Relaxed structures from a DFT study of these cases:
- a 2-atom Pt cluster on Ru(0001), with a quarter layer of O in hcp hollows (2×2)
- a single Pt adatom on Ru(0001), with a quarter layer of O in hcp hollows (2×2)
- a 3-atom Pt cluster on Ru(0001), with a quarter layer of O in hcp hollows (2×2)
- a 4-atom Pt cluster on Ru(0001), with a quarter layer of O in hcp hollows (2×2)
- a 5-atom Pt cluster on Ru(0001), with a quarter layer of O in hcp hollows (2×2)
- a 6-atom Pt cluster on Ru(0001), with a quarter layer of O in hcp hollows (2×2)

They can include metastable forms and reference structures, such as a clean host or a free molecule. Learned potentials proposed many of the starting structures, and made any amorphous part.

A slab (O4Pt6Ru64), relaxed in r2SCAN+rVV10 with the first 32 atoms held:
74
Lattice="10.788 0 0 -5.394 9.3427 0 0 0 26" pbc="T T F"
Ru -0.004 1.56 2
Ru 2.693 1.56 2
Ru 5.39 1.56 2
Ru 8.087 1.56 2
Ru -1.353 3.896 2
Ru 1.344 3.896 2
Ru 4.041 3.896 2
Ru 6.738 3.896 2
Ru -2.701 6.231 2
Ru -0.004 6.231 2
Ru 2.693 6.231 2
Ru 5.39 6.231 2
Ru -4.05 8.567 2
Ru -1.353 8.567 2
Ru 1.344 8.567 2
Ru 4.041 8.567 2
Ru 1.344 0.781 4.126
Ru 4.041 0.781 4.126
Ru 6.738 0.781 4.126
Ru 9.435 0.781 4.126
Ru -0.004 3.117 4.126
Ru 2.693 3.117 4.126
Ru 5.39 3.117 4.126
Ru 8.087 3.117 4.126
Ru -1.353 5.453 4.126
Ru 1.344 5.453 4.126
Ru 4.041 5.453 4.126
Ru 6.738 5.453 4.126
Ru -2.701 7.788 4.126
Ru -0.004 7.788 4.126
Ru 2.693 7.788 4.126
Ru 5.39 7.788 4.126
Ru -0.008 1.565 6.217
Ru 5.392 1.555 6.215
Ru -2.704 6.235 6.232
Ru 2.7 6.234 6.22
Ru 1.355 8.569 6.247
Ru 4.03 8.582 6.246
Ru 2.688 1.524 6.258
Ru 8.088 1.55 6.25
Ru -1.349 3.901 6.29
Ru 1.324 3.914 6.266
Ru 4.068 3.904 6.255
Ru 6.723 3.905 6.259
Ru -0.006 6.209 6.268
Ru 5.391 6.221 6.269
Ru -4.038 8.582 6.26
Ru -1.36 8.577 6.27
Ru 6.835 0.708 8.33
Ru 9.337 0.748 8.332
Ru 2.703 3.115 8.282
Ru 8.078 3.12 8.314
Ru 0.003 7.773 8.311
Ru 5.389 7.794 8.269
Ru 2.715 7.911 8.323
Ru 1.38 0.732 8.402
Ru 3.965 0.722 8.382
Ru 5.42 3.144 8.41
Ru -0.018 3.185 8.398
Ru -1.319 5.417 8.413
Ru 4.132 5.42 8.374
Ru 6.681 5.447 8.382
Ru 1.313 5.455 8.403
Ru -2.699 7.899 8.355
O 5.456 1.398 9.497
O -0.118 1.503 9.514
O -2.748 6.345 9.519
O 2.794 6.371 9.482
Pt 2.659 1.621 10.477
Pt 1.407 3.941 10.52
Pt 4.116 3.893 10.532
Pt 6.69 3.988 10.475
Pt -0.031 6.082 10.502
Pt 2.72 3.124 12.561

A slab (O4Pt6Ru64), relaxed in r2SCAN+rVV10 with the first 32 atoms held:
74
Lattice="10.788 0 0 -5.394 9.3427 0 0 0 26" pbc="T T F"
Ru -0.004 1.56 2
Ru 2.693 1.56 2
Ru 5.39 1.56 2
Ru 8.087 1.56 2
Ru -1.353 3.896 2
Ru 1.344 3.896 2
Ru 4.041 3.896 2
Ru 6.738 3.896 2
Ru -2.701 6.231 2
Ru -0.004 6.231 2
Ru 2.693 6.231 2
Ru 5.39 6.231 2
Ru -4.05 8.567 2
Ru -1.353 8.567 2
Ru 1.344 8.567 2
Ru 4.041 8.567 2
Ru 1.344 0.781 4.126
Ru 4.041 0.781 4.126
Ru 6.738 0.781 4.126
Ru 9.435 0.781 4.126
Ru -0.004 3.117 4.126
Ru 2.693 3.117 4.126
Ru 5.39 3.117 4.126
Ru 8.087 3.117 4.126
Ru -1.353 5.453 4.126
Ru 1.344 5.453 4.126
Ru 4.041 5.453 4.126
Ru 6.738 5.453 4.126
Ru -2.701 7.788 4.126
Ru -0.004 7.788 4.126
Ru 2.693 7.788 4.126
Ru 5.39 7.788 4.126
Ru 2.698 1.554 6.215
Ru 5.383 1.552 6.232
Ru 8.072 1.564 6.25
Ru -1.357 3.92 6.235
Ru -2.699 6.236 6.21
Ru 2.693 6.225 6.238
Ru 4.032 8.544 6.245
Ru -4.038 8.573 6.246
Ru 0.006 1.55 6.257
Ru 1.349 3.902 6.252
Ru 4.041 3.896 6.277
Ru 6.733 3.911 6.269
Ru -0.004 6.223 6.271
Ru 5.398 6.227 6.276
Ru -1.361 8.572 6.255
Ru 1.354 8.56 6.27
Ru 9.403 0.742 8.307
Ru 2.674 3.139 8.34
Ru 8.116 3.114 8.334
Ru -0.015 3.19 8.299
Ru -2.699 7.85 8.328
Ru -0.012 7.813 8.33
Ru 5.398 7.834 8.309
Ru 1.371 0.724 8.385
Ru 3.98 0.714 8.364
Ru 6.767 0.745 8.377
Ru 5.398 3.209 8.369
Ru 1.264 5.371 8.371
Ru 4.128 5.382 8.368
Ru -1.277 5.459 8.388
Ru 6.675 5.46 8.399
Ru 2.692 7.786 8.39
O 5.332 1.579 9.481
O 2.703 6.079 9.502
O -2.685 6.338 9.533
O 2.675 1.614 9.603
Pt -0.015 1.546 10.401
Pt -1.287 3.83 10.492
Pt 6.793 3.839 10.484
Pt 1.43 8.578 10.487
Pt 4.143 8.621 10.495
Pt 8.088 1.566 10.616

A slab (O4Pt6Ru64), relaxed in RPBE with the first 32 atoms held:
74
Lattice="10.788 0 0 -5.394 9.3427 0 0 0 26" pbc="T T F"
Ru -0.004 1.56 2
Ru 2.693 1.56 2
Ru 5.39 1.56 2
Ru 8.087 1.56 2
Ru -1.353 3.896 2
Ru 1.344 3.896 2
Ru 4.041 3.896 2
Ru 6.738 3.896 2
Ru -2.701 6.231 2
Ru -0.004 6.231 2
Ru 2.693 6.231 2
Ru 5.39 6.231 2
Ru -4.05 8.567 2
Ru -1.353 8.567 2
Ru 1.344 8.567 2
Ru 4.041 8.567 2
Ru 1.344 0.781 4.126
Ru 4.041 0.781 4.126
Ru 6.738 0.781 4.126
Ru 9.435 0.781 4.126
Ru -0.004 3.117 4.126
Ru 2.693 3.117 4.126
Ru 5.39 3.117 4.126
Ru 8.087 3.117 4.126
Ru -1.353 5.453 4.126
Ru 1.344 5.453 4.126
Ru 4.041 5.453 4.126
Ru 6.738 5.453 4.126
Ru -2.701 7.788 4.126
Ru -0.004 7.788 4.126
Ru 2.693 7.788 4.126
Ru 5.39 7.788 4.126
Ru 5.389 1.561 6.245
Ru -0.003 1.56 6.272
Ru 2.693 1.552 6.321
Ru 8.086 1.555 6.31
Ru -1.342 3.895 6.341
Ru 1.331 3.891 6.34
Ru 4.052 3.897 6.299
Ru 6.734 3.888 6.3
Ru -2.702 6.224 6.271
Ru -0.01 6.231 6.341
Ru 2.688 6.228 6.274
Ru 5.386 6.226 6.294
Ru -4.039 8.571 6.314
Ru -1.367 8.572 6.319
Ru 1.352 8.577 6.31
Ru 4.035 8.574 6.302
Ru 5.384 7.776 8.348
Ru 1.431 0.721 8.45
Ru 9.362 0.729 8.446
Ru 2.699 3.099 8.431
Ru 8.091 3.115 8.409
Ru 5.399 3.187 8.441
Ru 6.639 5.389 8.409
Ru 2.703 7.904 8.432
Ru 3.984 0.76 8.479
Ru 6.811 0.771 8.46
Ru -0.013 3.121 8.519
Ru -1.349 5.415 8.514
Ru 1.311 5.43 8.494
Ru 4.124 5.401 8.455
Ru -0.008 7.795 8.45
Ru -2.731 7.862 8.469
O 0.007 1.375 9.648
O 5.442 1.628 9.649
O -2.901 6.242 9.625
O 2.826 6.343 9.581
Pt 3.949 3.872 10.625
Pt -1.382 8.532 10.649
Pt -1.29 3.92 10.693
Pt 1.367 3.954 10.716
Pt 1.341 8.534 10.65
Pt -0.007 6.258 10.773

A slab (O4Pt6Ru64), relaxed in PBEsol with the first 32 atoms held:
74
Lattice="10.788 0 0 -5.394 9.3427 0 0 0 26" pbc="T T F"
Ru -0.004 1.56 2
Ru 2.693 1.56 2
Ru 5.39 1.56 2
Ru 8.087 1.56 2
Ru -1.353 3.896 2
Ru 1.344 3.896 2
Ru 4.041 3.896 2
Ru 6.738 3.896 2
Ru -2.701 6.231 2
Ru -0.004 6.231 2
Ru 2.693 6.231 2
Ru 5.39 6.231 2
Ru -4.05 8.567 2
Ru -1.353 8.567 2
Ru 1.344 8.567 2
Ru 4.041 8.567 2
Ru 1.344 0.781 4.126
Ru 4.041 0.781 4.126
Ru 6.738 0.781 4.126
Ru 9.435 0.781 4.126
Ru -0.004 3.117 4.126
Ru 2.693 3.117 4.126
Ru 5.39 3.117 4.126
Ru 8.087 3.117 4.126
Ru -1.353 5.453 4.126
Ru 1.344 5.453 4.126
Ru 4.041 5.453 4.126
Ru 6.738 5.453 4.126
Ru -2.701 7.788 4.126
Ru -0.004 7.788 4.126
Ru 2.693 7.788 4.126
Ru 5.39 7.788 4.126
Ru -0.004 1.558 6.227
Ru 5.389 1.562 6.204
Ru 4.058 3.897 6.239
Ru 6.731 3.888 6.248
Ru -2.706 6.225 6.224
Ru 2.692 6.23 6.224
Ru 5.388 6.226 6.239
Ru 1.359 8.582 6.246
Ru 4.037 8.575 6.246
Ru 2.692 1.548 6.259
Ru 8.086 1.555 6.255
Ru -1.345 3.893 6.271
Ru 1.331 3.889 6.265
Ru -0.01 6.23 6.265
Ru -4.041 8.572 6.255
Ru -1.372 8.574 6.252
Ru 1.435 0.72 8.347
Ru 9.357 0.729 8.345
Ru 2.694 3.094 8.318
Ru 8.091 3.118 8.316
Ru 5.396 3.188 8.344
Ru 4.124 5.4 8.342
Ru 6.635 5.386 8.318
Ru -0.006 7.791 8.325
Ru 5.383 7.775 8.256
Ru 2.705 7.907 8.324
Ru 3.978 0.756 8.367
Ru 6.812 0.771 8.356
Ru -0.011 3.126 8.382
Ru -1.347 5.416 8.377
Ru 1.313 5.432 8.361
Ru -2.732 7.864 8.353
O 2.805 6.329 9.422
O 0.008 1.408 9.482
O 5.425 1.612 9.498
O -2.867 6.239 9.463
Pt 3.91 3.877 10.44
Pt -1.254 3.943 10.49
Pt 1.364 3.973 10.514
Pt -1.351 8.496 10.452
Pt 1.318 8.499 10.456
Pt 0.001 6.249 10.565

A slab (O4Pt6Ru64), relaxed in RPBE with the first 32 atoms held:
74
Lattice="10.788 0 0 -5.394 9.3427 0 0 0 26" pbc="T T F"
Ru -0.004 1.56 2
Ru 2.693 1.56 2
Ru 5.39 1.56 2
Ru 8.087 1.56 2
Ru -1.353 3.896 2
Ru 1.344 3.896 2
Ru 4.041 3.896 2
Ru 6.738 3.896 2
Ru -2.701 6.231 2
Ru -0.004 6.231 2
Ru 2.693 6.231 2
Ru 5.39 6.231 2
Ru -4.05 8.567 2
Ru -1.353 8.567 2
Ru 1.344 8.567 2
Ru 4.041 8.567 2
Ru 1.344 0.781 4.126
Ru 4.041 0.781 4.126
Ru 6.738 0.781 4.126
Ru 9.435 0.781 4.126
Ru -0.004 3.117 4.126
Ru 2.693 3.117 4.126
Ru 5.39 3.117 4.126
Ru 8.087 3.117 4.126
Ru -1.353 5.453 4.126
Ru 1.344 5.453 4.126
Ru 4.041 5.453 4.126
Ru 6.738 5.453 4.126
Ru -2.701 7.788 4.126
Ru -0.004 7.788 4.126
Ru 2.693 7.788 4.126
Ru 5.39 7.788 4.126
Ru 2.688 1.536 6.317
Ru -0.006 1.568 6.256
Ru 5.391 1.559 6.256
Ru 8.088 1.556 6.295
Ru -1.347 3.904 6.348
Ru 1.33 3.911 6.331
Ru 4.062 3.898 6.318
Ru 6.723 3.902 6.316
Ru -2.703 6.233 6.278
Ru -0.004 6.21 6.327
Ru 2.698 6.23 6.263
Ru 5.391 6.22 6.324
Ru -4.04 8.583 6.309
Ru -1.359 8.577 6.32
Ru 1.352 8.568 6.292
Ru 4.033 8.578 6.29
Ru 6.829 0.711 8.41
Ru 9.344 0.75 8.412
Ru 2.702 3.114 8.395
Ru 8.079 3.121 8.402
Ru 0.003 7.776 8.396
Ru 5.389 7.795 8.352
Ru -2.702 7.892 8.439
Ru 2.715 7.902 8.405
Ru 1.375 0.736 8.508
Ru 3.972 0.726 8.479
Ru 5.417 3.141 8.534
Ru -0.018 3.177 8.504
Ru -1.323 5.425 8.529
Ru 4.126 5.421 8.479
Ru 1.318 5.455 8.528
Ru 6.686 5.45 8.49
O 5.47 1.371 9.639
O 2.811 6.395 9.63
O -0.14 1.488 9.658
O -2.76 6.366 9.668
Pt 2.661 1.587 10.642
Pt 6.723 3.983 10.636
Pt 1.39 3.934 10.696
Pt 4.12 3.901 10.709
Pt -0.037 6.117 10.667
Pt 2.711 3.095 12.779

A slab (O4Pt6Ru64), relaxed in PBEsol with the first 32 atoms held:
74
Lattice="10.788 0 0 -5.394 9.3427 0 0 0 26" pbc="T T F"
Ru -0.004 1.56 2
Ru 2.693 1.56 2
Ru 5.39 1.56 2
Ru 8.087 1.56 2
Ru -1.353 3.896 2
Ru 1.344 3.896 2
Ru 4.041 3.896 2
Ru 6.738 3.896 2
Ru -2.701 6.231 2
Ru -0.004 6.231 2
Ru 2.693 6.231 2
Ru 5.39 6.231 2
Ru -4.05 8.567 2
Ru -1.353 8.567 2
Ru 1.344 8.567 2
Ru 4.041 8.567 2
Ru 1.344 0.781 4.126
Ru 4.041 0.781 4.126
Ru 6.738 0.781 4.126
Ru 9.435 0.781 4.126
Ru -0.004 3.117 4.126
Ru 2.693 3.117 4.126
Ru 5.39 3.117 4.126
Ru 8.087 3.117 4.126
Ru -1.353 5.453 4.126
Ru 1.344 5.453 4.126
Ru 4.041 5.453 4.126
Ru 6.738 5.453 4.126
Ru -2.701 7.788 4.126
Ru -0.004 7.788 4.126
Ru 2.693 7.788 4.126
Ru 5.39 7.788 4.126
Ru -0.007 1.566 6.213
Ru 5.391 1.555 6.211
Ru 8.088 1.553 6.242
Ru 4.065 3.903 6.248
Ru -2.703 6.235 6.228
Ru 2.7 6.234 6.216
Ru 1.353 8.569 6.239
Ru 4.032 8.58 6.238
Ru 2.688 1.528 6.252
Ru -1.349 3.9 6.283
Ru 1.325 3.912 6.259
Ru 6.726 3.903 6.251
Ru -0.007 6.212 6.26
Ru 5.391 6.223 6.261
Ru -4.04 8.581 6.252
Ru -1.36 8.576 6.263
Ru 6.832 0.709 8.315
Ru 9.341 0.75 8.316
Ru 2.703 3.117 8.276
Ru 8.08 3.12 8.31
Ru 0.003 7.777 8.306
Ru 5.389 7.794 8.258
Ru -2.701 7.891 8.342
Ru 2.716 7.907 8.309
Ru 1.378 0.734 8.387
Ru 3.965 0.722 8.369
Ru 5.415 3.14 8.388
Ru -0.017 3.183 8.388
Ru -1.322 5.42 8.4
Ru 4.13 5.421 8.361
Ru 6.684 5.449 8.366
Ru 1.321 5.456 8.383
O 5.455 1.403 9.475
O -0.116 1.503 9.495
O -2.749 6.337 9.504
O 2.796 6.369 9.465
Pt 6.686 3.977 10.443
Pt 2.654 1.632 10.454
Pt 4.113 3.884 10.508
Pt 1.407 3.955 10.497
Pt -0.012 6.11 10.464
Pt 2.712 3.133 12.534
